Relaxed point defects in BaSiO3 (P212121)

Each is one defect in a periodic cell, named by the atoms that it adds and removes. Nearby atoms may have rearranged, and its site needn't be the most stable one. Unless it was free, the lattice is the bulk crystal's, which may come from another functional.

One Ba vacancy (Ba15O48Si16, net moment 2 μB), relaxed in r2SCAN:
79
Lattice="9.1779 -5.6175 0 -18.3558 0 0 0 0 -12.4751" pbc="T T T"
O -3.107 -1.466 -12.077
O -12.245 -1.087 -12.065
O -7.639 -1.361 -12.019
O 1.577 -1.468 -11.931
Si -6.039 -1.58 -11.653
Si -15.161 -1.652 -11.642
Si -1.526 -1.673 -11.612
Si -10.708 -1.539 -11.646
O -1.223 -3.248 -11.491
O 3.464 -3.239 -11.505
O -5.62 -3.115 -11.542
O -10.717 -3.121 -11.438
Ba 1.033 -4.485 -10.718
Ba -3.606 -4.448 -10.617
Ba 5.665 -4.634 -10.548
O -14.668 -0.796 -10.39
O -10.275 -0.599 -10.424
O -5.744 -0.63 -10.393
O -1.391 -0.771 -10.313
O 1.194 -3.373 -8.383
O -12.549 -3.33 -8.276
O -3.462 -3.35 -8.286
O -8.028 -3.356 -8.181
Ba -10.198 -1.743 -8.072
Ba -5.672 -1.684 -7.989
Ba -1.003 -1.587 -7.99
Ba -14.773 -1.615 -7.95
O -3.423 -0.319 -7.491
O -12.487 -0.315 -7.406
O -7.988 -0.312 -7.405
O -17.133 -0.382 -7.253
Si 1.498 -4.374 -7.169
Si -7.664 -4.441 -7.066
Si -3.072 -4.374 -7.12
Si 6.088 -4.414 -7.131
O -6.036 -4.305 -6.771
O 3.121 -4.223 -6.81
O -1.465 -4.124 -6.782
O -10.643 -4.363 -6.748
O -3.75 -3.975 -5.652
O 5.41 -3.984 -5.678
O 0.835 -3.864 -5.729
O -8.344 -3.963 -5.625
Si -9.979 -3.875 -5.299
Si -5.371 -3.866 -5.304
Si 3.786 -3.871 -5.323
Si -0.771 -3.846 -5.299
O -10.29 -2.327 -5.059
O -5.687 -2.321 -5.033
O 3.502 -2.346 -4.929
O -1.093 -2.373 -4.759
Ba -12.502 -0.994 -4.385
Ba -7.935 -0.986 -4.403
Ba -3.343 -0.967 -4.37
O -1.051 -5.029 -4.262
Ba 1.262 -1.007 -4.297
O 3.453 -4.985 -4.229
O -5.725 -4.945 -4.184
O -10.278 -4.923 -4.135
O -3.588 -2.36 -2.092
O -8.062 -2.332 -2.056
O -12.628 -2.371 -1.986
Ba -1.268 -3.887 -1.898
O 1.086 -2.404 -1.922
O -3.489 -5.338 -1.847
Ba 3.428 -3.926 -1.827
O -8.003 -5.439 -1.679
O 5.79 -5.362 -1.703
Ba -5.85 -3.934 -1.743
O 1.137 -5.316 -1.647
Ba -10.344 -3.96 -1.637
Si -3.795 -1.152 -1.065
Si -12.948 -1.095 -1.082
Si -8.342 -1.142 -1.02
Si 0.844 -1.179 -0.902
O -14.548 -1.104 -0.621
O -9.941 -1.148 -0.596
O -5.38 -0.982 -0.602
O -0.754 -1.092 -0.49
